Relaxed structures: Fm-3m PrH2(111) on R-3m KPrTe2(10-11)

11 cells of PrH2(111) on 4 of KPrTe2(10-11), with [21-3] along [2-31-1]; the film is strained by +4.3% and −0.2% in the plane and −0.7% along its normal. The learned potential PET-MAD placed the film on the substrate, for up to three pairs of terminations. DFT then relaxed up to 6 Å on each side of the interface, with the rest of the substrate held and the rest of the film rigid, and the same atoms of each slab alone.

The interface (88 H, 24 K, 68 Pr and 48 Te atoms), relaxed in r2SCAN+rVV10:
228
Lattice="-6.9392 -8.2293 0 11.5654 -8.2293 0 0 0 50.4" pbc="T T F"
K 6.918 -11.95 7.211
K 4.605 -3.721 7.211
Te -4.605 -9.573 7.964
Te -0.025 -9.626 7.99
Te 4.647 -9.573 7.964
Te 9.227 -9.626 7.99
Pr 4.603 -16.186 9.197
Pr 2.29 -7.957 9.197
Pr -2.297 -7.902 9.257
Pr 6.955 -7.902 9.257
Te 2.329 -14.076 10.125
Te -4.65 -5.79 10.071
Te 0.016 -5.846 10.125
Te 4.603 -5.79 10.071
K 0.034 -11.548 11.004
K 4.593 -11.532 10.995
K -2.279 -3.318 11.004
K 2.28 -3.302 10.995
Te -2.324 -9.107 12.138
Te 2.318 -9.097 12.124
Te 6.928 -9.107 12.138
Te 0.005 -0.868 12.124
Pr -4.626 -7.04 13.102
Pr 0 -7.04 13.102
Pr 4.626 -7.04 13.102
Pr 9.252 -7.04 13.102
Te 4.626 -13.292 14.13
Te -2.313 -5.063 14.13
Te 2.313 -5.063 14.13
Te 6.939 -5.063 14.13
K -2.313 -10.83 15.078
K 2.313 -10.83 15.078
K 6.939 -10.83 15.078
K 0 -2.601 15.078
Te -4.626 -8.368 16.027
Te 0 -8.368 16.027
Te 4.626 -8.368 16.027
Te 9.252 -8.368 16.027
Pr 4.626 -14.619 17.055
Pr -2.313 -6.39 17.055
Pr 2.313 -6.39 17.055
Pr 6.939 -6.39 17.055
Te 2.313 -12.642 18.083
Te 6.939 -12.642 18.083
Te 0 -4.413 18.083
Te 4.626 -4.413 18.083
K 0 -10.18 19.031
K 4.626 -10.18 19.031
K 9.252 -10.18 19.031
K 2.313 -1.95 19.031
Te 4.626 -15.947 19.98
Te -2.313 -7.717 19.98
Te 2.313 -7.717 19.98
Te 6.939 -7.717 19.98
Pr 2.313 -13.969 21.008
Pr -4.626 -5.74 21.008
Pr 0 -5.74 21.008
Pr 4.626 -5.74 21.008
Te 0 -11.992 22.036
Te 4.626 -11.992 22.036
Te -2.313 -3.763 22.036
Te 2.313 -3.763 22.036
K -2.313 -9.53 22.985
K 2.313 -9.53 22.985
K 6.939 -9.53 22.985
K 0 -1.3 22.985
Te -4.626 -7.067 23.933
Te 0 -7.067 23.933
Te 4.626 -7.067 23.933
Te 9.252 -7.067 23.933
Pr 4.626 -13.319 24.961
Pr -2.313 -5.09 24.961
Pr 2.313 -5.09 24.961
Pr 6.939 -5.09 24.961
Te 2.3 -11.432 26.111
Te 0.025 -3.197 26.091
Te 6.922 -11.359 26.202
Te -2.336 -11.389 26.258
K 4.514 -8.983 26.824
K -4.8 -8.871 26.75
K 0.07 -8.957 26.873
K 9.428 -8.975 26.879
Te 7.061 -6.618 27.646
Te -2.414 -6.405 27.843
Te 2.295 -6.654 27.856
Te 4.635 -14.775 28.067
Pr 4.738 -4.983 28.885
Pr -0.005 -4.733 28.948
Pr 2.267 -12.892 29.006
Pr 6.811 -12.804 29.095
K -2.619 -9.128 29.357
K 6.91 -8.949 29.674
Te -2.016 -2.538 30.028
Te 4.097 -10.589 30.198
Te -0.189 -11.162 30.27
Te 2.494 -3.384 30.397
H -0.388 -4.996 31.224
H 2.234 -14.034 31.378
H 5.1 -6.586 31.424
H 6.297 -13.337 31.487
H -2.826 -8.271 31.795
H 1.129 -7.472 31.797
H 0.149 -0.652 31.926
H 7.525 -9.561 32.09
Pr 9.503 -8.231 32.548
Pr 1.519 -9.703 32.589
Pr -5.005 -7.425 32.603
Pr -1.023 -6.742 32.63
Pr 2.885 -5.933 32.598
Pr 6.969 -5.211 32.609
Pr 0.343 -2.932 32.627
Pr 4.05 -12.68 32.658
Pr 7.949 -11.873 32.656
Pr -2.482 -10.476 32.727
Pr 5.426 -8.918 32.773
H 4.344 -14.945 33.251
H 1.87 -12.06 33.255
H -4.727 -9.661 33.304
H -0.677 -8.958 33.27
H 3.207 -8.13 33.259
H 7.269 -7.449 33.266
H -3.215 -5.939 33.27
H 4.784 -4.596 33.253
H 5.859 -11.215 33.358
H 0.705 -5.276 33.36
H -1.8 -2.215 33.365
H -0.3 -11.219 33.567
H 3.647 -10.422 33.581
H 2.605 -3.726 33.685
H 1.446 -9.733 34.924
H 9.441 -8.225 34.893
H -5.064 -7.477 34.919
H 2.895 -5.998 34.93
H 3.966 -12.706 34.988
H 7.96 -11.952 35.003
H -2.529 -10.493 35.017
H 5.43 -8.983 35.047
H -1.07 -6.74 34.952
H 6.904 -5.244 34.951
H 0.38 -2.979 34.973
Pr 4.302 -14.987 35.714
Pr -4.74 -9.732 35.747
Pr 7.258 -7.497 35.736
Pr -3.26 -6.012 35.704
Pr 0.693 -5.283 35.743
Pr -1.798 -2.259 35.736
Pr 1.755 -12.042 35.758
Pr 5.785 -11.276 35.786
Pr -0.732 -8.981 35.764
Pr 3.22 -8.232 35.752
Pr 4.696 -4.587 35.752
H 2.119 -14.273 36.525
H 6.121 -13.529 36.534
H -0.426 -11.292 36.509
H 3.567 -10.528 36.513
H 7.576 -9.774 36.527
H -2.928 -8.284 36.526
H 1.045 -7.532 36.527
H 5.045 -6.809 36.532
H -1.464 -4.534 36.53
H 2.53 -3.791 36.518
H 0.022 -0.789 36.514
H 4.29 -15 38.088
H 1.767 -12.008 38.088
H 5.762 -11.26 38.088
H -4.752 -9.764 38.088
H -0.756 -9.016 38.088
H 3.239 -8.267 38.088
H 7.234 -7.519 38.088
H -3.28 -6.023 38.088
H 0.716 -5.275 38.088
H 4.711 -4.527 38.088
H -1.808 -2.283 38.088
Pr 2.097 -14.283 38.916
Pr 6.092 -13.535 38.916
Pr -0.427 -11.29 38.916
Pr 3.569 -10.542 38.916
Pr 7.564 -9.794 38.916
Pr -2.95 -8.298 38.916
Pr 1.045 -7.55 38.916
Pr 5.04 -6.802 38.916
Pr -1.478 -4.557 38.916
Pr 2.517 -3.809 38.916
Pr -0.006 -0.817 38.916
H 3.901 -12.814 39.758
H 7.896 -12.066 39.758
H -2.618 -10.569 39.758
H 1.378 -9.821 39.758
H 5.373 -9.073 39.758
H 9.368 -8.325 39.758
H -5.141 -7.577 39.758
H -1.146 -6.829 39.758
H 2.85 -6.081 39.758
H 6.845 -5.333 39.758
H 0.326 -3.088 39.758
H 2.105 -14.281 41.38
H 6.1 -13.533 41.38
H -0.419 -11.289 41.38
H 3.577 -10.541 41.38
H 7.572 -9.793 41.38
H -2.942 -8.297 41.38
H 1.053 -7.548 41.38
H 5.048 -6.8 41.38
H -1.47 -4.556 41.38
H 2.525 -3.808 41.38
H 0.002 -0.815 41.38
Pr 3.902 -12.813 42.104
Pr 7.898 -12.065 42.104
Pr -2.616 -10.569 42.104
Pr 1.379 -9.821 42.104
Pr 5.374 -9.072 42.104
Pr 9.37 -8.324 42.104
Pr -5.14 -7.576 42.104
Pr -1.144 -6.828 42.104
Pr 2.851 -6.08 42.104
Pr 6.846 -5.332 42.104
Pr 0.328 -3.087 42.104
H 4.241 -15.08 42.993
H 1.717 -12.087 42.993
H 5.713 -11.339 42.993
H -0.806 -9.095 42.993
H 3.189 -8.347 42.993
H 7.185 -7.599 42.993
H -3.329 -6.102 42.993
H 0.666 -5.354 42.993
H 4.661 -4.606 42.993
H -1.857 -2.362 42.993
H 2.138 -1.614 42.993

The strained slab of Fm-3m PrH2(111) alone (88 H and 44 Pr atoms), relaxed in r2SCAN+rVV10:
132
Lattice="-6.9392 -8.2293 0 11.5654 -8.2293 0 0 0 25.6" pbc="T T F"
H 2.165 -14.169 7.247
H 6.16 -13.421 7.247
H -0.359 -11.176 7.247
H 3.637 -10.428 7.247
H 7.632 -9.68 7.247
H -2.882 -8.184 7.247
H 1.113 -7.436 7.247
H 5.109 -6.688 7.247
H -1.41 -4.443 7.247
H 2.585 -3.695 7.247
H 0.062 -0.703 7.247
Pr 3.977 -12.69 8.165
Pr 7.973 -11.942 8.165
Pr -2.542 -10.446 8.165
Pr 1.454 -9.698 8.165
Pr 5.449 -8.95 8.165
Pr 9.444 -8.201 8.165
Pr -5.065 -7.453 8.165
Pr -1.07 -6.705 8.165
Pr 2.926 -5.957 8.165
Pr 6.921 -5.209 8.165
Pr 0.402 -2.965 8.165
H 4.309 -14.963 8.801
H 1.786 -11.971 8.801
H 5.781 -11.223 8.801
H -4.733 -9.726 8.801
H -0.738 -8.978 8.801
H 3.258 -8.23 8.801
H 7.253 -7.482 8.801
H -3.261 -5.986 8.801
H 0.734 -5.237 8.801
H 4.729 -4.489 8.801
H -1.789 -2.245 8.801
H 3.965 -12.708 10.46
H 7.961 -11.96 10.46
H -2.553 -10.464 10.46
H 1.442 -9.716 10.46
H 5.437 -8.968 10.46
H 9.433 -8.22 10.46
H -5.077 -7.472 10.46
H -1.081 -6.724 10.46
H 2.914 -5.976 10.46
H 6.909 -5.227 10.46
H 0.391 -2.983 10.46
Pr 4.299 -14.981 11.23
Pr 1.776 -11.988 11.23
Pr 5.771 -11.24 11.23
Pr -4.743 -9.744 11.23
Pr -0.747 -8.996 11.23
Pr 3.248 -8.248 11.23
Pr 7.243 -7.499 11.23
Pr -3.271 -6.003 11.23
Pr 0.725 -5.255 11.23
Pr 4.72 -4.507 11.23
Pr -1.799 -2.263 11.23
H 2.111 -14.26 12.041
H 6.106 -13.512 12.041
H -0.413 -11.268 12.041
H 3.583 -10.52 12.041
H 7.578 -9.772 12.041
H -2.936 -8.275 12.041
H 1.059 -7.527 12.041
H 5.055 -6.779 12.041
H -1.464 -4.535 12.041
H 2.531 -3.787 12.041
H 0.008 -0.794 12.041
H 4.296 -14.983 13.608
H 1.772 -11.99 13.608
H 5.768 -11.242 13.608
H -4.746 -9.746 13.608
H -0.751 -8.998 13.608
H 3.244 -8.25 13.608
H 7.24 -7.502 13.608
H -3.274 -6.005 13.608
H 0.721 -5.257 13.608
H 4.716 -4.509 13.608
H -1.802 -2.265 13.608
Pr 2.102 -14.265 14.436
Pr 6.097 -13.517 14.436
Pr -0.421 -11.273 14.436
Pr 3.574 -10.525 14.436
Pr 7.569 -9.776 14.436
Pr -2.945 -8.28 14.436
Pr 1.05 -7.532 14.436
Pr 5.046 -6.784 14.436
Pr -1.473 -4.54 14.436
Pr 2.522 -3.792 14.436
Pr -0.001 -0.799 14.436
H 3.906 -12.796 15.278
H 7.902 -12.048 15.278
H -2.612 -10.552 15.278
H 1.383 -9.804 15.278
H 5.378 -9.055 15.278
H 9.374 -8.307 15.278
H -5.136 -7.559 15.278
H -1.14 -6.811 15.278
H 2.855 -6.063 15.278
H 6.85 -5.315 15.278
H 0.332 -3.071 15.278
H 2.11 -14.264 16.9
H 6.105 -13.516 16.9
H -0.413 -11.271 16.9
H 3.582 -10.523 16.9
H 7.577 -9.775 16.9
H -2.937 -8.279 16.9
H 1.058 -7.531 16.9
H 5.054 -6.783 16.9
H -1.465 -4.538 16.9
H 2.53 -3.79 16.9
H 0.007 -0.798 16.9
Pr 3.908 -12.795 17.624
Pr 7.903 -12.047 17.624
Pr -2.611 -10.551 17.624
Pr 1.384 -9.803 17.624
Pr 5.38 -9.055 17.624
Pr 9.375 -8.307 17.624
Pr -5.134 -7.559 17.624
Pr -1.139 -6.81 17.624
Pr 2.856 -6.062 17.624
Pr 6.851 -5.314 17.624
Pr 0.333 -3.07 17.624
H 4.246 -15.062 18.513
H 1.723 -12.07 18.513
H 5.718 -11.321 18.513
H -0.801 -9.077 18.513
H 3.195 -8.329 18.513
H 7.19 -7.581 18.513
H -3.324 -6.085 18.513
H 0.671 -5.337 18.513
H 4.667 -4.588 18.513
H -1.852 -2.344 18.513
H 2.143 -1.596 18.513
